Relaxed structures from a DFT study of a Si dangling bond (backed by two Ge and one Si) near the interface of HfO2/SiO2 on Si0.75Ge0.25(001) strained to Si

They can include metastable forms and reference structures, such as a clean host or a free molecule. Learned potentials proposed many of the starting structures, and made any amorphous part.

A reaction's end (Ge22H6Hf33O130Si100), relaxed in r2SCAN:
291
Lattice="10.8885 0 0 0 10.8885 0 1.0626 -0.3853 38.1647" pbc="T T T"
O 2.856 2.764 0.059
O 8.32 8.132 0.109
Si 4.058 3.863 0.217
Si 9.491 9.26 0.196
Si 1.636 1.721 0.323
Si 2.048 7.087 0.284
Si 4.104 9.425 0.305
Si 7.185 7.013 0.399
Si 7.439 1.719 0.462
Si 8.996 3.421 0.732
Si 0.265 8.132 1.485
Si 8.541 0.035 1.625
Ge 2.849 0.062 1.571
Si 5.672 2.786 1.605
Si 3.09 5.518 1.631
Ge 8.26 5.427 1.739
Ge 5.596 8.202 1.656
Ge 0.123 2.725 1.756
H 8.365 2.752 1.968
Si 4.302 1.394 2.953
Ge 1.568 4.227 2.989
Si 9.817 6.791 2.951
Si 1.525 9.517 2.974
Ge 7.043 9.624 2.982
Si 4.336 6.816 3.122
Si 9.787 1.287 3.18
Si 6.894 4.114 3.156
Si 5.627 0.054 4.379
Ge 2.931 2.747 4.365
Si 8.353 2.726 4.431
Si 0.201 5.508 4.433
Si 2.912 8.205 4.376
Ge 8.412 8.157 4.353
Si 5.628 5.487 4.537
Si 0.266 10.827 4.477
Si 1.589 1.367 5.804
Si 6.986 1.379 5.761
Si 4.247 4.113 5.804
Si 9.738 4.1 5.788
Si 7.042 6.834 5.83
Si 1.565 6.855 5.758
Si 9.746 9.514 5.786
Si 4.293 9.556 5.769
Ge 8.359 0.004 7.141
Si 2.971 0.048 7.168
Si 0.212 2.733 7.164
Ge 5.612 2.723 7.15
Ge 2.897 5.486 7.177
Si 8.411 5.478 7.177
Ge 11.071 8.145 7.182
Si 5.66 8.202 7.17
Si 9.738 1.373 8.531
Ge 6.999 4.125 8.546
Si 4.316 6.826 8.55
Ge 1.573 9.571 8.545
Si 4.295 1.375 8.592
Si 1.539 4.106 8.56
Si 9.723 6.8 8.61
Si 7.009 9.541 8.569
Si 5.691 0.032 9.94
Si 11.038 0.004 9.915
Si 2.948 2.796 9.908
Si 5.631 5.473 9.95
Ge 8.357 2.702 9.953
Si 11.091 5.447 9.961
Ge 2.962 8.179 9.962
Si 8.36 8.187 9.95
Si 1.553 1.398 11.14
Si 9.698 4.113 11.295
Si 1.56 6.808 11.333
Si 6.984 6.832 11.296
Si 4.372 9.565 11.295
Si 7 1.346 11.403
Si 4.309 4.116 11.364
Si 9.695 9.546 11.359
Ge 2.956 0.108 12.517
Ge 11.054 2.658 12.554
Si 2.974 5.534 12.71
Ge 8.33 5.476 12.702
Si 11.094 8.18 12.688
Si 8.334 -0.023 12.806
Si 5.658 2.732 12.77
Ge 5.679 8.192 12.757
Ge 1.56 4.072 13.894
Si 1.643 9.595 13.883
Si 4.285 1.331 14.086
Si 9.765 1.318 14.075
Si 9.741 6.848 14.087
Si 6.981 4.102 14.169
Si 4.233 6.91 14.194
Ge 7.031 9.524 14.358
Si 2.636 2.5 15.24
Si 10.915 5.21 15.243
Si 0.541 0.173 15.308
Si 8.707 2.968 15.329
Si 3.253 8.766 15.362
Si 5.05 10.416 15.411
Si 5.835 5.756 15.456
Si 8.248 7.831 15.634
O 1.565 1.372 15.753
O 9.814 4.099 15.811
O 7.058 6.748 15.897
H 0.795 5.82 16.348
O 3.064 3.301 16.586
O 8.167 2.192 16.665
O 11.18 10.239 16.713
H 5.288 -0.041 16.819
O 2.465 8.64 16.831
O 5.11 5.404 16.876
O 8.894 8.071 17.131
Si 1.267 9.355 17.686
Si 2.588 3.374 18.13
O 6.465 3.542 18.059
Si 7.852 2.71 18.165
O 1.062 3.966 18.239
O 10.026 5.901 18.166
Si 5.307 4.647 18.282
Si 9.78 7.49 18.368
O 11.212 8.243 18.389
O 9.219 3.459 18.66
O 2.68 1.896 18.752
O 3.82 4.216 18.802
Si 10.496 4.48 18.812
O 1.954 10.258 18.841
O 7.447 1.488 19.119
O 5.942 5.573 19.451
Si 2.058 0.749 19.686
O 8.995 7.729 19.797
O 11.444 1.269 20.049
O 6.659 10.062 20.14
Si 7.524 0.538 20.41
O 10.722 4.726 20.384
O 9.118 0.247 20.604
O 2.918 0.559 21.037
Si 6.379 5.18 20.964
Si 10.382 1.023 21.216
O 7.823 4.522 21.236
Si 9.188 7.982 21.391
Hf 5.991 8.789 21.468
O 5.276 4.146 21.592
O 6.376 6.651 21.672
O 10.357 8.945 21.749
O 7.062 1.207 21.799
O 3.243 5.745 21.821
Hf 9.709 4.454 21.989
O 4.14 8.218 22.043
O 10.022 2.407 22.061
O 9.314 6.571 22.243
O 7.847 8.562 22.217
O 2.842 3.129 22.323
Si 3.88 4.352 22.348
O 1.541 7.685 22.308
O 11.039 0.271 22.495
Si 3.004 7.172 22.528
O 5.384 10.266 22.731
Hf 3.137 1.021 22.946
O 11.283 4.804 23.305
Hf 0.685 9.222 23.284
O 2.576 9.942 23.448
Hf 7.572 6.625 23.494
Hf 6.569 0.84 23.687
O 4.893 1.947 23.738
O 1.581 1.803 23.894
O 3.831 4.587 24.006
O 6.46 4.996 23.977
Hf 10.426 1.528 24.116
O 8.85 4.852 24.11
O 8.399 1.969 24.162
O 3.336 7.193 24.203
O 5.87 7.603 24.202
Hf 1.837 3.817 24.331
Hf 4.43 9.18 24.281
O 11.453 7.814 24.817
Hf 10.42 6.019 24.892
O 8.721 7.439 24.948
O 10.626 10.589 24.89
O 6.212 10.136 25.044
Hf 5.029 5.91 25.141
O 3.706 0.325 25.211
Hf 7.493 3.593 25.168
O 10.988 3.062 25.416
O 1.37 5.467 25.625
O 6.57 1.659 25.7
Hf 4.531 2.187 25.874
O 2.706 2.998 26.057
O 5.578 3.998 26.087
Hf 2.147 7.304 26.166
O 3.705 8.76 26.184
O 6.691 6.258 26.482
O 3.749 6.01 26.665
O 8.594 9.753 26.679
O 9.782 5.98 26.769
Hf 6.811 -0.258 26.907
Hf 8.289 7.57 26.942
Hf 10.512 10.407 26.944
O 1.444 0.763 27.005
O 1.269 9.105 27.023
O 7.985 3.742 27.061
Hf 3.01 10.462 27.056
O 9.912 1.439 27.185
Hf 0.927 2.701 27.314
O 4.678 0.878 27.505
O 6.481 8.804 27.706
Hf 6.499 4.9 28.047
O 1.933 6.889 28.226
O 9.962 7.927 28.181
O 7.253 1.119 28.342
O 10.375 3.899 28.365
Hf 8.864 2.477 28.531
O 2.228 3.773 28.476
O 4.893 3.658 28.611
Hf 3.367 5.453 28.648
O 8.014 6.15 28.708
Hf 9.946 5.838 28.91
O 5.211 6.376 29.002
O 2.759 9.708 29.017
O 10.607 10.317 29.027
Hf 0.823 8.495 29.133
Hf 5.583 1.864 29.358
O 0.904 1.855 29.503
Hf 5.749 8.316 29.533
O 7.288 3.454 29.556
O 5.395 10.479 29.811
O 3.71 1.499 30.045
O 11.058 6.919 30.272
O 9.259 1.858 30.425
Hf 2.335 2.957 30.361
O 2.878 5.1 30.532
O 7.366 8.175 30.508
Hf 10.883 0.473 30.738
Hf 3.589 10.357 30.668
O 9.53 4.634 30.929
O 4.39 8.464 31.031
O 0.91 9.347 31.039
O 5.84 2.483 31.391
Hf 7.915 3.23 31.543
O 1.931 0.849 31.748
O 1.045 3.668 31.835
Si 7.7 8.393 32.074
O 3.496 3.374 32.214
Si 10.566 4.48 32.153
O 7.056 4.914 32.214
O 9.162 7.842 32.348
Hf 11.156 7.852 32.294
O 9.868 0.076 32.432
O 2.386 7.2 32.406
O 7.445 9.947 32.419
Hf 2.507 5.175 32.615
Si 4.82 2.59 32.666
O 7.802 1.698 32.784
O 11.225 5.802 32.795
O 3.195 9.831 32.844
O 6.495 7.581 32.902
O 4.241 1.11 33.04
Si 8.388 0.228 33.06
Si 2.729 0.469 33.139
O 4.718 5.936 33.084
Hf 4.053 7.947 33.091
Si 6.367 5.926 33.233
O 9.758 3.575 33.271
O 5.421 3.312 33.999
O 11.198 8.696 34.087
O 1.891 0.787 34.447
O 2.452 5.19 34.577
O 7.191 5.815 34.639
O 8.212 0.015 34.676
Si 9.946 3.385 34.929
O 3.43 7.622 34.951
O 11.466 2.852 35.319
O 8.757 2.433 35.431
O 9.284 7.413 35.39
O 3.459 2.539 35.481
Si 5.089 2.782 35.524
O 9.595 4.846 35.52
Si 10.77 8.109 35.52
O 6.146 1.53 35.64
Si 1.938 1.931 35.606
Si 8.469 6.033 35.63
Si 2.477 6.451 35.587
Si 7.752 1.177 35.701
O 11.854 6.964 35.889
O 5.45 3.774 36.771
O 10.819 9.19 36.761
O 1.893 1.193 37.047
O 2.951 5.899 37.039
O 7.811 6.017 37.114
O 8.027 0.667 37.201
H 11.319 4.966 37.258
H 5.828 9.621 37.273
H 11.82 4.582 37.649
O 4.047 7.957 37.98

A reaction's end (Ge22H6Hf33O130Si100), relaxed in r2SCAN:
291
Lattice="10.8885 0 0 0 10.8885 0 1.0626 -0.3853 38.1647" pbc="T T T"
O 2.869 2.702 0.082
O 8.316 8.118 0.132
Si 4.038 3.838 0.228
Si 9.466 9.268 0.205
Si 1.595 1.714 0.324
Si 2.035 7.116 0.293
Si 4.105 9.444 0.333
Si 7.201 6.971 0.403
Si 7.453 1.765 0.516
Si 9.069 3.527 0.516
Si 0.243 8.141 1.498
Ge 2.819 0.064 1.594
Si 5.651 2.763 1.636
Si 3.055 5.504 1.622
Ge 5.594 8.17 1.647
Si 8.494 0.029 1.651
Ge 0.048 2.734 1.742
Ge 8.285 5.38 1.747
Si 4.276 1.382 2.978
Ge 1.535 4.204 2.98
Si 9.805 6.783 2.96
Si 1.509 9.511 2.989
Ge 7.014 9.597 2.995
Si 4.324 6.789 3.109
Si 9.756 1.283 3.174
Si 6.901 4.082 3.151
Si 5.604 0.034 4.389
Ge 2.908 2.746 4.372
Si 8.338 2.703 4.433
Si 0.192 5.498 4.433
Ge 8.401 8.146 4.361
Si 2.904 8.184 4.377
Si 5.635 5.464 4.525
Si 0.244 10.837 4.479
Si 1.572 1.365 5.812
Si 6.968 1.36 5.764
Si 4.241 4.104 5.8
Si 9.724 4.089 5.783
Si 1.556 6.841 5.761
Si 7.031 6.821 5.831
Si 4.274 9.538 5.777
Si 9.732 9.513 5.787
Ge 8.346 -0.004 7.148
Si 2.954 0.037 7.17
Ge 5.599 2.711 7.15
Si 11.084 2.727 7.168
Ge 2.893 5.478 7.177
Si 8.399 5.464 7.178
Ge 11.062 8.139 7.177
Si 5.648 8.188 7.173
Si 9.725 1.365 8.536
Ge 6.987 4.113 8.547
Ge 1.559 9.561 8.549
Si 4.282 1.364 8.592
Si 1.53 4.098 8.559
Si 4.306 6.816 8.556
Si 9.713 6.792 8.605
Si 6.997 9.529 8.571
Si 5.679 0.022 9.941
Si 11.026 -0.004 9.918
Si 2.937 2.786 9.908
Ge 8.345 2.694 9.958
Si 11.083 5.441 9.959
Si 5.622 5.462 9.953
Ge 2.952 8.172 9.965
Si 8.351 8.177 9.951
Si 1.543 1.389 11.141
Si 9.69 4.107 11.294
Si 1.551 6.8 11.334
Si 6.975 6.823 11.297
Si 4.362 9.557 11.298
Si 6.989 1.337 11.405
Si 4.298 4.107 11.365
Si 9.685 9.537 11.36
Ge 2.947 0.101 12.519
Ge 11.045 2.652 12.554
Si 2.965 5.526 12.711
Ge 8.322 5.468 12.703
Si 11.085 8.174 12.69
Si 8.325 -0.031 12.807
Si 5.649 2.724 12.771
Ge 5.671 8.184 12.757
Ge 1.552 4.065 13.894
Si 1.634 9.589 13.886
Si 4.276 1.323 14.087
Si 9.757 1.311 14.075
Si 9.733 6.842 14.087
Si 6.973 4.095 14.171
Si 4.225 6.903 14.195
Ge 7.023 9.516 14.359
Si 2.63 2.495 15.241
Si 10.908 5.205 15.242
Si 0.534 0.169 15.311
Si 8.701 2.961 15.33
Si 3.246 8.76 15.364
Si 5.042 10.409 15.412
Si 5.828 5.75 15.457
Si 8.242 7.825 15.635
O 1.558 1.369 15.754
O 9.806 4.094 15.81
O 7.052 6.742 15.897
H 0.79 5.814 16.347
O 3.06 3.298 16.585
O 8.165 2.186 16.668
O 11.176 10.237 16.717
H 5.28 -0.048 16.82
O 2.461 8.637 16.834
O 5.103 5.402 16.877
O 8.889 8.067 17.131
Si 1.263 9.353 17.689
Si 2.588 3.371 18.13
O 6.468 3.546 18.054
Si 7.851 2.709 18.166
O 1.062 3.964 18.239
O 10.023 5.898 18.166
Si 5.306 4.647 18.283
Si 9.777 7.487 18.369
O 11.209 8.239 18.39
O 2.68 1.891 18.748
O 9.22 3.456 18.66
O 3.82 4.211 18.802
Si 10.496 4.478 18.813
O 1.951 10.255 18.844
O 7.441 1.492 19.123
O 5.941 5.574 19.451
Si 2.059 0.748 19.688
O 8.993 7.729 19.797
O 0.558 1.272 20.05
O 6.66 10.064 20.141
Si 7.525 0.54 20.412
O 10.724 4.726 20.384
O 9.12 0.251 20.6
O 2.92 0.56 21.037
Si 6.383 5.183 20.964
Si 10.383 1.026 21.216
O 7.827 4.525 21.234
Si 9.191 7.984 21.39
Hf 5.994 8.793 21.472
O 5.28 4.149 21.593
O 6.38 6.654 21.67
O 10.362 8.947 21.745
O 7.067 1.208 21.802
O 3.247 5.748 21.821
Hf 9.711 4.457 21.99
O 4.143 8.222 22.041
O 10.024 2.41 22.06
O 9.318 6.574 22.242
O 7.851 8.566 22.218
O 2.848 3.132 22.323
Si 3.884 4.356 22.348
O 1.544 7.687 22.309
O 11.038 0.273 22.496
Si 3.008 7.175 22.528
O 5.385 10.271 22.733
Hf 3.143 1.024 22.946
O 11.288 4.807 23.304
Hf 0.688 9.226 23.284
O 2.579 9.945 23.448
Hf 7.577 6.629 23.494
Hf 6.573 0.843 23.69
O 4.898 1.951 23.739
O 1.585 1.805 23.892
O 3.836 4.59 24.006
O 6.465 5 23.974
Hf 10.43 1.531 24.117
O 8.855 4.857 24.11
O 8.403 1.974 24.162
O 3.341 7.197 24.204
O 5.874 7.608 24.199
Hf 1.841 3.82 24.33
Hf 4.433 9.185 24.283
O 11.458 7.819 24.818
Hf 10.426 6.024 24.891
O 8.728 7.446 24.944
O 10.63 10.592 24.89
O 6.216 10.14 25.046
Hf 5.034 5.914 25.14
O 3.711 0.329 25.21
Hf 7.498 3.598 25.168
O 10.995 3.066 25.415
O 1.376 5.471 25.625
O 6.576 1.663 25.701
Hf 4.537 2.192 25.875
O 2.712 3.003 26.056
O 5.583 4.003 26.085
Hf 2.152 7.308 26.168
O 3.711 8.764 26.186
O 6.698 6.261 26.475
O 3.756 6.014 26.666
O 8.599 9.762 26.678
O 9.786 5.987 26.766
Hf 6.815 -0.251 26.909
Hf 8.296 7.578 26.938
Hf 10.517 10.412 26.945
O 1.45 0.768 27.001
O 1.275 9.11 27.023
O 7.993 3.747 27.06
Hf 3.013 10.466 27.056
O 9.919 1.445 27.185
Hf 0.935 2.707 27.314
O 4.686 0.882 27.505
O 6.491 8.805 27.701
Hf 6.506 4.906 28.045
O 1.942 6.896 28.229
O 9.968 7.935 28.178
O 7.263 1.126 28.342
O 10.385 3.906 28.358
Hf 8.874 2.486 28.532
O 2.236 3.782 28.476
O 4.901 3.661 28.605
Hf 3.375 5.462 28.652
O 8.017 6.164 28.703
Hf 9.949 5.845 28.908
O 5.223 6.378 29
O 2.758 9.72 29.019
O 10.613 10.326 29.027
Hf 0.826 8.502 29.134
Hf 5.597 1.876 29.355
O 0.915 1.859 29.499
Hf 5.771 8.316 29.531
O 7.294 3.459 29.558
O 5.413 10.477 29.804
O 3.726 1.503 30.044
O 11.063 6.924 30.27
O 9.27 1.868 30.428
Hf 2.348 2.958 30.357
O 2.903 5.098 30.538
O 7.386 8.2 30.514
Hf 10.892 0.479 30.739
Hf 3.609 10.361 30.66
O 9.531 4.653 30.895
O 4.397 8.458 31.015
O 0.901 9.351 31.042
O 5.844 2.496 31.391
Hf 7.923 3.227 31.55
O 1.94 0.853 31.745
O 1.048 3.677 31.811
Si 10.567 4.489 32.115
Si 7.709 8.392 32.085
O 3.493 3.368 32.23
O 7.067 4.912 32.226
Hf 11.159 7.855 32.297
O 9.874 0.083 32.433
O 2.388 7.197 32.395
O 9.166 7.826 32.358
O 7.456 9.937 32.464
Hf 2.505 5.172 32.617
Si 4.825 2.588 32.668
O 7.794 1.689 32.783
O 11.226 5.798 32.784
O 3.208 9.827 32.817
O 6.492 7.576 32.892
O 4.256 1.102 33.03
Si 8.4 0.231 33.077
Si 2.742 0.461 33.13
O 4.719 5.931 33.091
Hf 4.06 7.943 33.071
O 9.745 3.565 33.209
Si 6.369 5.924 33.239
O 5.429 3.302 34.006
O 11.188 8.708 34.089
O 1.917 0.749 34.45
O 2.447 5.22 34.581
O 7.183 5.829 34.65
O 8.254 0.043 34.701
Si 9.962 3.401 34.873
O 3.413 7.662 34.931
O 11.481 2.829 35.208
O 8.757 2.487 35.408
O 9.634 4.887 35.411
O 9.262 7.443 35.398
O 3.47 2.511 35.472
Si 5.096 2.767 35.528
Si 10.752 8.129 35.523
Si 1.941 1.917 35.587
Si 8.487 6.036 35.61
Si 2.461 6.497 35.573
Si 7.785 1.213 35.712
O 6.172 1.532 35.657
O 11.835 6.985 35.894
O 5.427 3.758 36.785
O 10.791 9.205 36.773
O 1.875 1.18 37.032
O 2.953 5.971 37.026
O 7.87 5.959 37.112
O 8.097 0.75 37.219
H 2.18 4.069 37.221
H 10.515 3.544 37.319
H 5.829 9.652 37.306
H 1.596 3.7 37.492
O 4.038 7.986 38.009

A reaction's end (Ge22H6Hf33O130Si100), relaxed in r2SCAN:
291
Lattice="10.8885 0 0 0 10.8885 0 1.0626 -0.3853 38.1647" pbc="T T T"
O 2.817 2.767 0.086
O 8.272 8.157 0.142
Si 4.032 3.853 0.233
Si 9.466 9.261 0.212
Si 1.575 1.743 0.331
Si 2.004 7.077 0.295
Si 4.071 9.408 0.307
Si 7.187 6.98 0.404
Si 7.456 1.756 0.516
Si 9.074 3.512 0.516
Si 0.237 8.133 1.512
Ge 2.803 0.057 1.561
Si 5.641 2.752 1.627
Si 3.051 5.503 1.639
Ge 5.571 8.17 1.646
Si 8.493 0.025 1.657
Ge 8.26 5.367 1.742
Ge 10.927 2.74 1.766
Si 4.262 1.368 2.962
Ge 1.532 4.204 2.994
Si 9.786 6.773 2.963
Si 1.496 9.518 2.986
Ge 7.002 9.593 2.991
Si 4.311 6.797 3.12
Si 9.743 1.283 3.186
Si 6.881 4.074 3.15
Si 5.592 0.03 4.385
Ge 2.901 2.733 4.37
Si 8.322 2.704 4.438
Si 0.179 5.497 4.439
Ge 8.385 8.14 4.361
Si 2.889 8.193 4.38
Si 5.622 5.463 4.527
Si 0.233 10.836 4.485
Si 1.563 1.361 5.816
Si 6.954 1.358 5.764
Si 4.231 4.098 5.798
Si 9.713 4.087 5.788
Si 1.543 6.844 5.762
Si 7.019 6.817 5.834
Si 4.264 9.539 5.78
Si 9.719 9.507 5.785
Ge 8.334 -0.007 7.146
Si 2.945 0.035 7.175
Ge 5.589 2.709 7.153
Si 11.074 2.725 7.17
Ge 2.882 5.476 7.173
Si 8.389 5.462 7.181
Ge 11.049 8.138 7.18
Si 5.637 8.185 7.175
Si 9.714 1.362 8.535
Ge 6.978 4.11 8.55
Si 4.272 1.363 8.596
Si 1.52 4.098 8.559
Si 4.295 6.812 8.555
Si 9.703 6.79 8.609
Si 6.987 9.527 8.572
Ge 1.549 9.559 8.551
Si 5.67 0.021 9.943
Si 11.017 -0.005 9.919
Si 2.928 2.786 9.91
Ge 8.337 2.691 9.959
Si 11.074 5.44 9.961
Si 5.612 5.461 9.953
Ge 2.942 8.169 9.965
Si 8.341 8.176 9.953
Si 1.533 1.388 11.142
Si 9.681 4.104 11.295
Si 1.542 6.799 11.336
Si 6.965 6.821 11.298
Si 4.353 9.554 11.298
Si 6.982 1.335 11.407
Si 4.29 4.106 11.366
Si 9.676 9.536 11.362
Ge 2.938 0.099 12.518
Ge 11.038 2.651 12.556
Si 2.958 5.526 12.713
Ge 8.314 5.466 12.704
Si 11.077 8.174 12.691
Si 8.318 -0.032 12.809
Si 5.642 2.724 12.772
Ge 5.663 8.183 12.759
Ge 1.545 4.063 13.895
Si 1.627 9.588 13.888
Si 4.269 1.322 14.086
Si 9.751 1.31 14.077
Si 9.726 6.84 14.087
Si 6.965 4.093 14.173
Si 4.218 6.902 14.196
Ge 7.017 9.515 14.361
Si 2.625 2.494 15.241
Si 10.902 5.204 15.242
Si 0.529 0.169 15.314
Si 8.695 2.96 15.331
Si 3.241 8.76 15.364
Si 5.036 10.408 15.412
Si 5.822 5.75 15.458
Si 8.237 7.824 15.636
O 1.552 1.369 15.756
O 9.8 4.094 15.81
O 7.047 6.741 15.899
H 0.784 5.815 16.346
O 3.061 3.297 16.584
O 8.164 2.184 16.669
O 11.172 10.237 16.721
H 5.273 -0.047 16.82
O 2.457 8.638 16.835
O 5.099 5.403 16.88
O 8.887 8.064 17.131
Si 1.26 9.353 17.691
Si 2.589 3.369 18.129
O 6.472 3.551 18.055
Si 7.852 2.71 18.168
O 1.064 3.963 18.238
O 10.023 5.896 18.167
Si 5.306 4.648 18.284
Si 9.775 7.486 18.369
O 11.207 8.238 18.391
O 2.682 1.888 18.745
O 9.223 3.453 18.661
O 3.821 4.208 18.804
Si 10.499 4.477 18.813
O 1.95 10.253 18.847
O 7.439 1.495 19.126
O 5.941 5.576 19.453
Si 2.061 0.747 19.688
O 8.993 7.727 19.799
O 0.562 1.274 20.052
O 6.665 10.064 20.143
Si 7.528 0.541 20.413
O 10.728 4.726 20.384
O 9.124 0.253 20.597
O 2.924 0.561 21.037
Si 6.388 5.185 20.963
Si 10.386 1.028 21.216
O 7.833 4.527 21.232
Si 9.196 7.985 21.39
Hf 6 8.794 21.474
O 5.287 4.15 21.594
O 6.387 6.656 21.671
O 10.369 8.947 21.742
O 7.074 1.208 21.804
O 3.253 5.75 21.821
Hf 9.716 4.457 21.99
O 4.148 8.223 22.04
O 10.028 2.411 22.062
O 9.324 6.575 22.244
O 7.858 8.568 22.221
O 2.854 3.133 22.324
Si 3.891 4.357 22.349
O 1.55 7.688 22.309
O 11.039 0.273 22.497
Si 3.014 7.177 22.528
O 5.39 10.273 22.734
Hf 3.15 1.025 22.946
O 11.294 4.807 23.304
Hf 0.693 9.226 23.282
O 2.584 9.947 23.449
Hf 7.583 6.631 23.495
Hf 6.579 0.844 23.692
O 4.905 1.953 23.741
O 1.591 1.805 23.89
O 3.842 4.593 24.007
O 6.471 5.001 23.975
Hf 10.436 1.532 24.118
O 8.861 4.857 24.111
O 8.41 1.975 24.164
O 3.348 7.199 24.203
O 5.88 7.609 24.199
Hf 1.847 3.82 24.329
Hf 4.439 9.187 24.283
O 11.464 7.821 24.817
Hf 10.433 6.025 24.891
O 8.734 7.447 24.946
O 10.637 10.593 24.892
O 6.223 10.14 25.047
Hf 5.041 5.915 25.14
O 3.719 0.33 25.211
Hf 7.504 3.6 25.168
O 11.002 3.067 25.415
O 1.383 5.473 25.623
O 6.583 1.664 25.703
Hf 4.544 2.193 25.876
O 2.719 3.004 26.055
O 5.59 4.004 26.087
Hf 2.158 7.31 26.165
O 3.717 8.765 26.186
O 6.705 6.263 26.478
O 3.762 6.017 26.663
O 8.606 9.762 26.68
O 9.795 5.989 26.767
Hf 6.822 -0.25 26.91
Hf 8.303 7.578 26.94
Hf 10.525 10.413 26.946
O 1.458 0.769 27.004
O 1.282 9.112 27.023
O 8 3.749 27.06
Hf 3.022 10.468 27.057
O 9.927 1.446 27.186
Hf 0.943 2.709 27.313
O 4.694 0.883 27.506
O 6.495 8.808 27.704
Hf 6.515 4.908 28.047
O 1.948 6.897 28.226
O 9.977 7.937 28.179
O 7.27 1.126 28.345
O 10.393 3.907 28.357
Hf 8.881 2.488 28.53
O 2.245 3.785 28.474
O 4.909 3.662 28.611
Hf 3.384 5.466 28.647
O 8.028 6.164 28.705
Hf 9.961 5.847 28.91
O 5.23 6.382 29
O 2.771 9.716 29.018
O 10.623 10.327 29.03
Hf 0.837 8.505 29.133
Hf 5.604 1.874 29.36
O 0.929 1.862 29.502
Hf 5.774 8.321 29.535
O 7.304 3.462 29.558
O 5.416 10.479 29.811
O 3.734 1.502 30.048
O 11.076 6.93 30.272
O 9.282 1.873 30.426
Hf 2.362 2.964 30.355
O 2.909 5.11 30.534
O 7.393 8.204 30.51
Hf 10.905 0.484 30.739
Hf 3.611 10.359 30.667
O 9.547 4.659 30.894
O 4.404 8.46 31.025
O 0.924 9.355 31.041
O 5.858 2.497 31.394
Hf 7.938 3.232 31.548
O 1.954 0.85 31.752
O 1.061 3.682 31.809
Si 10.583 4.497 32.116
Si 7.722 8.399 32.08
O 3.509 3.375 32.219
O 7.086 4.92 32.218
O 9.178 7.829 32.348
Hf 11.173 7.865 32.298
O 9.887 0.094 32.43
O 2.399 7.211 32.425
O 7.472 9.945 32.457
Hf 2.521 5.18 32.609
Si 4.838 2.597 32.669
O 7.809 1.698 32.786
O 11.243 5.806 32.784
O 3.226 9.832 32.841
O 6.507 7.585 32.893
O 4.266 1.114 33.042
Si 8.413 0.238 33.075
Si 2.755 0.467 33.14
O 4.737 5.936 33.067
Hf 4.081 7.947 33.09
O 9.759 3.577 33.212
Si 6.385 5.931 33.229
O 5.439 3.317 34.006
O 11.171 8.764 34.07
O 1.925 0.765 34.456
O 2.493 5.189 34.571
O 7.197 5.837 34.642
O 8.262 0.047 34.698
Si 9.977 3.416 34.875
O 3.487 7.612 34.961
O 11.51 2.876 35.206
O 8.787 2.484 35.411
O 9.64 4.896 35.419
O 9.285 7.449 35.394
O 3.484 2.525 35.481
Si 5.11 2.783 35.53
Si 10.77 8.149 35.498
Si 1.953 1.944 35.581
Si 8.496 6.049 35.608
Si 2.498 6.457 35.571
Si 7.801 1.219 35.711
O 6.189 1.551 35.655
O 11.876 7.005 35.787
O 5.439 3.767 36.792
O 10.822 9.182 36.78
O 1.847 1.25 37.041
O 2.868 5.892 37.051
O 7.87 5.978 37.105
O 8.106 0.745 37.216
H 10.589 3.474 37.325
H 5.797 9.607 37.276
H 11.248 5.794 37.421
O 4.021 7.93 37.981
H 11.123 5.621 38.132
